Relaxed structures: amorphous Hf31Zr31Al21Ta17 oxide

A learned potential made each cell by melting and quenching, and DFT then relaxed it at 0 K.

A cell of the glass, with its volume free (Al7Hf11O67Ta5Zr11), relaxed in r2SCAN+rVV10:
101
Lattice="10.6981 0 0 0 10.6981 0 0 0 10.6981" pbc="T T T"
Hf 6.738 0.897 0.058
O 5.798 2.711 0.144
Zr 8.638 8.994 0.327
O 4.68 0.359 0.644
O 6.747 4.988 0.725
O 2.053 9.718 0.668
O 10.2 2.104 0.806
O 4.126 4.223 0.784
Hf 10.644 4.162 1.154
Zr 2.898 2.52 1.284
O 3.346 7.091 1.283
O 8.187 10.672 1.269
O 10.646 8.679 1.418
O 8.981 5.766 1.466
Zr 4.206 9.257 1.474
O 0.761 5.99 1.744
O 7.154 2.137 2.023
Ta 5.943 3.648 1.971
O 5.731 8.047 2.162
O 8.354 8.031 2.294
O 2.488 0.75 2.532
O 1.533 3.432 2.454
Hf 7.028 6.35 2.506
Ta 1.292 9.785 2.521
Zr 9.043 1.497 2.586
Ta 10.158 7.067 2.564
O 4.478 2.596 2.684
O 9.637 3.549 2.765
O 5.153 5.437 2.803
O 2.878 8.807 3.028
O 5.137 10.393 3.12
O 10.61 0.159 3.29
O 7.275 4.425 3.307
Zr 3.676 6.708 3.349
O 0.566 8.25 3.792
Zr 6.693 9.244 3.777
O 8.032 10.641 3.824
O 2.332 5.564 4.026
Zr 3.959 1.098 4.071
Al 1.744 3.933 4.151
O 9.585 6.222 4.225
O 6.816 7.221 4.354
O 8.888 2.052 4.602
Hf 8.941 4.06 4.626
O 2.91 2.856 4.941
O 0.274 3.944 5.132
O 4.046 7.522 5.171
O 2.987 10.464 5.177
O 8.904 8.648 5.307
Hf 9.34 0.066 5.428
O 5.779 9.648 5.635
O 5.132 1.743 5.694
Hf 0.195 7.861 5.764
O 0.397 1.139 5.915
O 7.569 5.108 5.971
Hf 7.858 7.106 6.108
Al 4.087 9.111 6.074
O 3.916 5.096 6.429
O 2.195 8.511 6.451
O 1.195 6.288 6.596
O 10.696 9.614 6.646
Hf 3.967 3.152 6.743
O 8.025 0.427 6.819
Zr 0.172 2.846 6.908
O 8.981 3.316 6.882
Ta 3.119 6.72 6.902
Hf 1.79 10.629 6.859
Zr 6.093 0.532 7.017
O 9.637 6.732 7.235
Al 7.51 4.068 7.393
O 4.02 10.372 7.408
O 2.404 1.981 7.463
O 5.939 3.28 7.611
O 6.979 7.905 7.599
O 4.434 7.822 7.66
O 1.053 4.277 8.1
Ta 0.292 6.08 8.485
O 0.275 2.007 8.837
O 3.651 3.737 8.788
O 2.331 6.4 8.776
O 1.85 10.039 8.796
O 5.563 0.868 8.931
O 7.405 4.863 8.948
Al 1.941 2.933 9.103
Hf 5.934 7.873 9.258
Zr 3.728 0.03 9.471
Hf 5.508 4.14 9.536
O 0.273 7.672 9.55
O 8.158 1.662 9.661
O 4.926 6.1 9.724
Al 9.83 1.308 9.945
O 9.918 5.127 9.887
Al 0.874 9.276 10.047
O 6.931 9.58 10.047
O 4.34 8.858 10.105
O 10.062 10.218 10.058
O 2.643 1.656 10.198
O 7.677 7.238 10.314
Al 8.209 5.563 10.417
Zr 3.08 5.751 10.618
O 1.701 3.991 10.656

A cell of the glass, with its volume free (Al7Hf10O68Ta7Zr10), relaxed in r2SCAN+rVV10:
102
Lattice="10.8118 0 0 0 10.8118 0 0 0 10.8118" pbc="T T T"
Hf 6 3.768 0.132
O 7.791 7.846 0.114
O 5.537 9.937 0.138
Hf 2.494 9.488 0.442
O 9.419 9.581 0.517
O 4.766 5.209 0.827
O 1.96 2.509 1.044
O 4.337 2.779 0.976
Al 3.133 4.181 1.149
O 9.687 1.987 1.234
O 3.552 0.359 1.299
Al 0.566 1.388 1.293
O 2.297 5.809 1.286
O 7.329 5.274 1.535
Hf 4.169 6.939 1.538
O 0.954 10.4 1.548
Al 8.022 1.347 1.606
O 6.967 2.758 1.593
O 9.72 7.163 1.592
Al 0.562 6.263 1.693
O 5.962 7.857 1.785
O 7.18 10.556 1.992
O 3.674 8.891 2.087
Ta 10.34 9.143 2.132
Ta 5.136 10.159 2.064
Ta 7.66 7.018 2.248
O 1.1 7.908 2.44
Zr 3.101 1.841 2.826
O 3.187 3.89 2.948
O 0.999 1.668 3.1
O 8.576 8.611 3.139
O 5.001 0.945 3.191
Zr 7.733 3.904 3.155
O 9.864 10.625 3.214
O 0.766 5.581 3.347
O 8.13 1.581 3.482
O 3.727 6.407 3.503
O 8.508 5.839 3.669
Al 1.925 7.027 3.874
O 5.631 9.51 3.906
O 9.608 3.586 4.061
O 6.527 7.09 4.054
Hf 7.926 10.341 4.079
O 6.107 4.221 4.187
Hf 10.172 1.64 4.282
O 2.853 8.396 4.516
Hf 4.179 4.412 4.627
O 2.679 0.368 4.825
O 3.845 2.434 4.844
Hf 4.82 7.845 4.957
Zr 0.282 4.644 5.098
Zr 4.802 0.373 5.248
O 0.455 8.965 5.264
Hf 7.897 6.576 5.536
O 9.215 0.358 5.583
O 1.407 6.555 5.558
O 0.473 2.594 5.674
O 6.756 10.775 5.718
O 4.073 6.1 5.912
Ta 2.124 9.607 5.897
O 2.311 4.275 5.971
O 8.789 8.227 6.021
O 9.807 5.797 6.124
O 4.185 9.428 6.192
Zr 2.366 2.124 6.457
O 6.125 7.215 6.617
Hf 10.688 7.649 6.75
O 5.044 3.905 6.859
O 7.387 5.016 6.851
Al 2.475 5.864 6.866
O 1.421 0.333 7.045
O 4.471 1.259 7.015
Zr 8.058 0.207 7.288
Ta 5.425 5.648 7.541
O 1.691 8.719 7.542
O 7.252 1.973 7.714
Al 5.532 2.41 7.769
O 1.129 6.183 8.035
O 2.443 2.502 8.329
O 9.799 3.466 8.347
O 3.685 6.005 8.292
O 9.736 0.55 8.394
O 10.095 8.718 8.409
Ta 8.334 4.599 8.501
O 7.374 9.719 8.761
Hf 0.711 10.295 8.779
O 9.013 6.25 8.876
O 6.28 5.149 9.17
O 5.115 2.566 9.463
O 2.619 10.708 9.678
Zr 9.489 1.996 9.806
Zr 2.162 6.06 9.829
Zr 3.13 1.994 10.11
O 7.977 3.561 10.093
O 0.485 1.151 10.24
O 2.73 4.204 10.182
Zr 9.817 7.611 10.164
O 0.858 8.711 10.336
O 7.916 0.833 10.623
O 3.312 7.659 10.632
Ta 7.376 9.737 10.594
O 0.249 6.053 10.723

A cell of the glass, with its volume free (Al7Hf11O67Ta5Zr11), relaxed in r2SCAN+rVV10:
101
Lattice="10.7504 0 0 0 10.7504 0 0 0 10.7504" pbc="T T T"
O 2.322 6.058 0.012
O 7.365 1.374 0.051
O 0.325 4.474 0.137
O 3.243 8.705 0.453
O 10.148 9.802 0.592
Hf 3.886 4.814 0.848
O 1.668 0.566 0.901
Ta 4.769 9.707 0.924
Hf 6.548 2.992 1.018
Zr 8.259 10.429 0.973
Hf 10.132 3.139 1.198
Zr 6.688 6.964 1.322
O 0.013 7.214 1.269
O 8.144 8.383 1.328
O 5.902 5.007 1.465
O 2.318 3.936 1.859
Hf 1.23 5.865 1.903
O 6.39 10.409 1.9
O 8.283 3.511 2.001
O 3.385 6.278 2.208
O 5.229 8.126 2.244
O 3.937 10.74 2.302
O 8.948 0.721 2.46
O 10.397 4.747 2.561
O 0.412 2.133 2.72
O 5.772 2.295 2.685
Hf 1.874 0.316 2.771
O 1.845 9.071 3.046
O 7.624 6.546 3.117
Al 1.757 3.183 3.342
Zr 3.454 7.872 3.428
Hf 8.637 4.812 3.598
Hf 5.692 0.217 3.763
O 1.52 6.783 3.901
O 2.627 1.782 3.958
Al 5.424 3.246 4.155
O 3.957 4.208 4.183
O 9.314 8.41 4.23
Zr 9.498 1.23 4.271
Al 7.677 7.879 4.329
O 0.53 10.706 4.435
Zr 0.431 8.45 4.488
O 9.348 3.196 4.642
O 1.251 4.209 4.64
O 6.732 9.368 4.641
O 4.271 9.606 4.552
O 7.427 1.06 4.739
O 6.801 4.23 4.706
O 4.995 1.752 5.066
O 9.631 5.66 5.12
O 3.799 7.142 5.311
O 6.619 7.01 5.495
Al 3.326 1.811 5.572
Zr 2.92 5.163 5.595
O 9.429 0.069 6.043
O 0.323 2.203 6.149
Ta 10.48 4.157 6.065
Zr 5.273 8.556 6.064
Al 0.5 0.183 6.363
O 0.872 9.043 6.419
O 2.889 3.217 6.53
Hf 6.714 5.255 6.468
Zr 7.527 0.213 6.619
O 2.512 0.688 6.679
O 4.743 5 6.827
O 1.15 5.278 6.83
O 8.633 4.35 7.011
O 5.231 10.437 6.997
O 7.238 9.014 7.23
O 7.778 6.56 7.79
Zr 1.544 2.365 7.915
O 7.941 1.467 8.025
O 5.179 7.721 8.045
Al 1.489 8.536 7.97
O 0.336 0.579 8.115
O 4.746 2.021 8.08
O 10.604 3.763 8.274
O 2.192 6.957 8.318
Ta 3.991 0.316 8.383
O 3.016 9.312 8.431
O 6.664 4.427 8.469
Hf 4.684 3.928 8.63
Ta 8.625 5.019 8.83
Ta 6.982 7.99 8.829
O 2.604 3.886 9.017
Zr 1.155 5.307 9.137
O 10.055 6.324 9.132
O 2.452 1.126 9.292
O 0.437 8.823 9.336
Al 8.503 1.945 9.556
Zr 3.685 7.493 9.618
O 8.167 9.236 9.652
O 4.595 5.69 9.844
O 4.908 10.664 10.025
Hf 0.652 0.039 10.066
O 8.432 3.644 10.178
O 7.822 6.545 10.245
O 10.016 1.578 10.441
O 5.752 8.187 10.492
Hf 9.701 7.939 10.583
O 4.867 3.217 10.656

A cell of the glass, with its volume free (Al8Hf10O67Ta6Zr10), relaxed in r2SCAN+rVV10:
101
Lattice="10.6697 0 0 0 10.6697 0 0 0 10.6697" pbc="T T T"
O 7.954 2.651 0.126
O 2.917 3.226 0.08
O 7.951 5.265 0.071
O 2.328 5.77 0.068
O 4.275 0.595 0.189
O 10.479 3.828 0.263
O 10.043 0.986 0.378
Hf 8.871 7.054 0.419
O 7.032 0.13 0.711
Ta 5.988 1.615 0.718
Hf 4.106 5.044 0.655
Al 0.749 5.228 0.656
O 5.327 6.645 0.71
O 5.822 3.711 0.826
Zr 0.378 9.946 0.772
Ta 2.737 1.6 1.245
Al 5.827 8.209 1.281
O 7.599 8.406 1.423
Zr 8.061 4.075 1.741
O 10.355 8.152 1.724
O 4.485 1.859 2.139
O 2.059 10.525 2.08
O 8.733 6.12 2.332
O 2.624 7.8 2.292
O 0.783 5.171 2.411
O 6.958 2.179 2.543
O 9.468 2.928 2.625
O 3.884 4.698 2.565
O 1.695 2.305 2.746
O 5.226 8.877 2.762
O 10.058 10.477 2.937
Hf 5.241 3.463 3.207
O 6.775 4.748 3.247
Zr 9.056 8.632 3.204
Zr 1.317 6.757 3.537
Hf 8.598 1.35 3.675
Ta 3.415 8.84 3.661
Hf 1.316 0.522 3.913
O 7.624 10.16 3.914
Hf 0.257 3.678 3.977
Al 7.947 5.851 4.036
O 3.447 0.037 4.198
O 7.43 7.601 4.162
Al 6.343 8.99 4.213
O 1.461 9.112 4.271
O 9.271 4.681 4.5
O 10.272 7.545 4.506
O 10.478 1.73 4.598
O 3.155 7.188 4.632
O 1.27 5.213 4.938
O 4.492 3.141 4.955
O 8.033 2.282 5.318
O 4.937 8.941 5.269
O 2.131 1.483 5.592
O 7.372 5.57 5.75
Hf 0.594 8.504 6.179
Zr 3.667 0.251 6.321
O 0.067 3.521 6.369
Zr 8.519 3.883 6.397
O 0.039 10.414 6.433
O 4.314 5.43 6.558
Zr 3.928 7.447 6.585
O 8.826 8.66 6.632
O 2.644 9.093 6.573
O 5.318 1.413 6.707
Ta 4.743 3.623 6.736
Al 0.723 5.237 6.731
O 1.659 6.865 6.882
O 9.698 5.876 7.043
Zr 0.719 1.607 7.058
Hf 7.962 6.908 7.085
O 6.52 3.609 7.349
O 5.88 7.651 7.408
O 3.381 3.072 7.876
O 2.318 0.544 7.963
O 4.674 10.169 8.127
Al 5.992 0.68 8.177
O 0.259 8.479 8.228
Hf 9.373 9.845 8.152
O 9.7 1.129 8.288
O 1.508 5.027 8.387
O 8.732 3.512 8.514
O 7.085 5.769 8.468
O 7.399 10.364 8.629
O 3.696 7.446 8.758
O 0.844 2.581 8.906
Al 2.247 3.596 9.091
Zr 1.568 7.066 9.069
Ta 5.672 6.998 9.222
O 5.947 1.977 9.431
Hf 6.901 3.967 9.415
O 4.998 5.099 9.409
O 7.626 7.762 9.499
Zr 3.17 10.149 9.469
Ta 9.782 2.424 9.869
O 9.338 9.314 10.213
Al 7.424 9.477 10.242
O 10.624 6.477 10.327
O 1.801 8.837 10.282
O 5.604 8.829 10.303
O 1.81 0.731 10.499

A cell of the glass, with its volume free (Al6Hf10O64Ta6Zr10), relaxed in r2SCAN+rVV10:
96
Lattice="10.5041 0 0 0 10.5041 0 0 0 10.5041" pbc="T T T"
O 5.364 1.98 0.067
Ta 2.298 4.634 0.172
O 8.391 6.511 0.276
Hf 2.189 9.113 0.31
O 0.86 3.07 0.752
O 3.329 6.058 0.846
Al 9.972 4.219 1.069
O 0.645 5.544 1.124
Hf 10.037 7.247 1.185
O 0.141 0.883 1.428
O 3.109 3.449 1.526
O 8.649 8.928 1.482
O 6.235 7.704 1.63
O 2.636 0.256 1.798
O 7.24 2.511 1.801
O 5.491 4.825 1.823
Zr 5.018 2.823 1.935
O 0.95 8.609 1.897
O 3.722 8.411 2.016
Ta 4.713 6.536 2.125
O 5.562 0.704 2.409
O 8.969 4.584 2.404
Zr 1.687 2.049 2.482
Zr 10.222 9.977 2.74
Ta 4.068 10.05 2.91
O 9.378 7.288 3.159
Zr 7.514 8.252 3.21
O 3.592 1.861 3.445
Zr 7.108 1.351 3.633
O 0.419 1.144 3.849
Zr 7.693 4.633 3.844
O 3.939 6.447 3.779
O 6.552 6.367 3.831
O 8.416 10.28 3.782
O 1.173 3.562 3.903
O 5.759 9.092 3.921
O 5.892 3.207 3.963
O 8.465 2.704 4.408
O 0.374 8.885 4.515
O 3.153 9.85 4.493
O 1.359 6.397 4.621
Al 10.21 6.987 4.677
Al 1.848 4.745 5.087
O 9.065 5.646 5.1
O 5.789 0.84 5.204
Hf 4.366 2.393 5.24
Hf 10.295 2.646 5.198
O 3.589 4.357 5.214
O 8.002 8.297 5.316
Hf 2.274 8.208 5.397
Zr 5.035 5.944 5.552
O 4.276 7.981 5.914
Hf 6.094 9.288 5.96
O 6.881 4.943 6.113
Zr 9.76 9.698 6.108
O 0.119 1.083 6.339
O 0.719 4.104 6.372
O 10.11 7.623 6.494
O 2.818 2.156 6.59
Hf 8.158 6.636 6.719
O 1.663 9.474 6.836
O 7.832 10.29 6.785
O 6.29 7.369 6.855
O 5.306 2.936 7.018
O 2.28 6.931 6.99
O 8.689 3.144 7.087
Al 6.941 3.6 7.332
O 4.451 5.632 7.415
Hf 1.664 0.763 7.75
O 5.171 9.639 7.81
Al 3.819 2.93 7.982
O 9.4 5.882 8.102
Zr 4.256 7.463 8.061
O 9.987 9.937 8.122
Hf 10.126 3.994 8.198
Zr 0.771 7.113 8.308
O 6.85 1.256 8.642
O 8.06 8.255 8.634
O 3.6 1.268 8.656
O 0.674 2.298 8.708
Ta 8.187 10.264 8.699
O 6.825 3.967 9.02
O 1.142 5.238 9.121
O 3.337 3.896 9.329
O 2.67 7.848 9.291
Ta 5.114 0.368 9.393
O 5.612 7.085 9.61
O 1.452 0.161 9.753
O 8.994 1.088 9.915
O 0.34 8.062 10.044
O 9.207 3.697 10.106
Hf 7.442 2.569 10.206
O 6.82 9.795 10.152
Al 0.243 1.461 10.253
Ta 7.121 7.817 10.324
O 4.141 9.743 10.421

A cell of the glass, with its volume free (Al7Hf11O67Ta5Zr11), relaxed in r2SCAN+rVV10:
101
Lattice="10.6302 0 0 0 10.6302 0 0 0 10.6302" pbc="T T T"
O 8.089 0.851 0.214
Zr 4.691 7.235 0.247
Zr 9.894 2.065 0.25
Zr 2.211 4.143 0.327
O 6.648 6.326 0.34
Zr 10.15 6.834 0.394
Al 5.889 4.636 0.613
O 4.15 5.302 0.825
O 4.828 0.607 0.915
O 3.496 8.992 1.193
Hf 1.532 9.639 1.202
O 10.466 0.284 1.303
O 6.134 2.806 1.26
O 0.654 3.225 1.268
Ta 8.542 9.827 1.345
O 8.748 3.073 1.66
O 9.659 5.5 1.726
O 3.401 3.032 1.77
O 6.886 10.045 2.019
Al 4.723 1.962 2.138
O 5.514 7.766 2.134
O 8.499 7.726 2.226
O 6.432 4.975 2.329
Al 6.977 6.737 2.337
O 0.75 8.016 2.266
Hf 4.972 9.743 2.576
O 1.905 5.147 2.703
Ta 7.424 3.225 2.961
Hf 10.553 4.328 2.996
Zr 3.895 4.559 3.121
O 1.78 10.51 3.088
O 9.493 9.779 3.182
Al 0.103 0.431 3.352
O 4.557 0.873 3.529
Al 9.732 7.953 3.524
O 10.318 2.154 3.587
O 5.392 3.095 3.583
O 7.515 1.501 3.678
O 3.944 6.442 3.729
Hf 1.972 7.053 3.729
O 3.498 8.857 3.9
O 8.39 4.33 4.134
O 0.039 6.386 4.05
O 6.733 6.697 4.193
O 6.087 9.432 4.407
Al 7.052 0.237 4.816
O 3.269 3.711 4.821
Hf 5.081 7.707 4.908
O 0.588 4.007 5.019
O 1.183 8.528 5.065
O 0.627 0.467 5.184
O 9.136 7.935 5.161
Ta 2.433 9.996 5.237
Ta 4.775 2.333 5.37
Ta 0.006 2.288 5.547
Hf 7.328 5.562 5.742
O 2.158 6.251 5.683
O 3.34 1.006 5.79
O 6.068 1.161 5.944
O 5.969 3.91 5.933
O 8.382 10.453 5.885
O 9.2 5.582 6.316
O 4.996 6.261 6.344
Zr 0.136 6.954 6.271
O 3.814 8.747 6.3
Al 8.366 8.765 6.513
O 9.147 2.425 6.62
Zr 2.164 4.385 6.578
O 1.343 2.464 6.915
O 7.217 7.45 6.891
O 4 3.001 7.184
O 1.989 10.31 7.31
O 9.868 8.52 7.472
O 0.551 5.145 7.567
Hf 3.466 7.222 7.645
Hf 8.48 0.724 7.769
Hf 5.277 4.627 7.83
O 7.28 4.978 7.826
O 1.516 7.671 7.752
Zr 2.75 1.491 8.071
O 3.266 5.246 8.093
O 7.596 9.562 8.148
Hf 9.281 4.737 8.189
O 7.2 1.999 8.459
Hf 0.692 9.372 8.577
O 10.143 0.457 8.841
O 4.641 0.942 8.879
O 5.306 6.62 8.863
Zr 7.237 7.67 9.032
O 9.036 6.358 9.348
O 9.597 3.211 9.381
O 3.399 8.162 9.44
O 2.26 2.829 9.485
O 5.611 3.764 9.695
Zr 4.113 9.995 9.982
O 2.144 10.621 9.975
Zr 6.214 1.765 10.06
O 5.828 8.868 10.127
O 0.594 8.56 10.414
O 8.588 8.627 10.542
O 1.144 5.766 10.558
